Relaxed crystal structures

Cs2Au4Cd5 (Fmmm), relaxed in r2SCAN:
{"group": "Fmmm", "cell": {"a": 6.708, "b": 12.565, "c": 15.323}, "sites": [["Cs", "8i", 0, 0, 0.3483], ["Au", "16m", 0, 0.1576, 0.1269], ["Cd", "4a", 0, 0, 0], ["Cd", "8e", 0.25, 0.25, 0], ["Cd", "8f", 0.25, 0.25, 0.25]]}

Au4Cd10As (R-3m), relaxed in r2SCAN:
{"group": "R-3m", "cell": {"a": 4.54, "c": 58.293}, "sites": [["Au", "6c", 0, 0, 0.1994], ["Au", "6c", 0, 0, 0.4013], ["Cd", "6c", 0, 0, 0.0514], ["Cd", "6c", 0, 0, 0.1508], ["Cd", "6c", 0, 0, 0.2479], ["Cd", "6c", 0, 0, 0.3537], ["Cd", "6c", 0, 0, 0.4498], ["As", "3a", 0, 0, 0]]}

Au4Cd10As (R3m), relaxed in r2SCAN:
{"group": "R3m", "cell": {"a": 4.714, "c": 49.399}, "sites": [["As", "3a", 0, 0, 0], ["Cd", "3a", 0, 0, 0.0577], ["Au", "3a", 0, 0, 0.1205], ["Cd", "3a", 0, 0, 0.1914], ["Au", "3a", 0, 0, 0.254], ["Cd", "3a", 0, 0, 0.3102], ["Cd", "3a", 0, 0, 0.3669], ["Cd", "3a", 0, 0, 0.4276], ["Cd", "3a", 0, 0, 0.4896], ["Cd", "3a", 0, 0, 0.5514], ["Cd", "3a", 0, 0, 0.6134], ["Au", "3a", 0, 0, 0.734], ["Cd", "3a", 0, 0, 0.7937], ["Au", "3a", 0, 0, 0.8512], ["Cd", "3a", 0, 0, 0.9111]]}

PrAuCd (P-62m), relaxed in r2SCAN:
{"group": "P-62m", "cell": {"a": 7.909, "c": 4.066}, "sites": [["Pr", "3f", 0.4066, 0, 0], ["Au", "1a", 0, 0, 0], ["Au", "2d", "1/3", "2/3", 0.5], ["Cd", "3g", 0.7455, 0, 0.5]]}

RbAu3Cd5 (Cmcm), relaxed in r2SCAN:
{"group": "Cmcm", "cell": {"a": 4.425, "b": 14.702, "c": 13.946}, "sites": [["Rb", "4c", 0, 0.1683, 0.25], ["Au", "4c", 0, 0.8787, 0.25], ["Au", "8f", 0, 0.3828, 0.5424], ["Cd", "4a", 0, 0, 0], ["Cd", "8f", 0, 0.198, 0.5621], ["Cd", "8f", 0, 0.4526, 0.1484]]}

Rb2Au4Cd5 (Fmmm), relaxed in r2SCAN:
{"group": "Fmmm", "cell": {"a": 6.324, "b": 12.014, "c": 15.969}, "sites": [["Rb", "8i", 0, 0, 0.3481], ["Au", "16m", 0, 0.1511, 0.1286], ["Cd", "4a", 0, 0, 0], ["Cd", "8e", 0.25, 0.25, 0], ["Cd", "8f", 0.25, 0.25, 0.25]]}

BaAu3Cd2 (Cmcm), relaxed in r2SCAN:
{"group": "Cmcm", "cell": {"a": 11.049, "b": 9.267, "c": 5.841}, "sites": [["Ba", "4c", 0, 0.2019, 0.25], ["Au", "4c", 0, 0.575, 0.25], ["Au", "8g", 0.1854, 0.7756, 0.25], ["Cd", "8e", 0.2846, 0, 0]]}

BaAu3Cd2 (Pnma), relaxed in r2SCAN:
{"group": "Pnma", "cell": {"a": 14.108, "b": 5.869, "c": 7.222}, "sites": [["Ba", "4c", 0.3992, 0.25, 0.8316], ["Au", "4c", 0.2145, 0.25, 0.1484], ["Au", "4c", 0.1999, 0.25, 0.5309], ["Au", "4c", 0.0204, 0.25, 0.0977], ["Cd", "8d", 0.3572, 0.0001, 0.3387]]}

KAu3Cd2 (Cmcm), relaxed in r2SCAN:
{"group": "Cmcm", "cell": {"a": 11.322, "b": 9.039, "c": 5.873}, "sites": [["K", "4c", 0, 0.1816, 0.25], ["Au", "4c", 0, 0.593, 0.25], ["Au", "8g", 0.1975, 0.7733, 0.25], ["Cd", "8e", 0.2976, 0, 0]]}
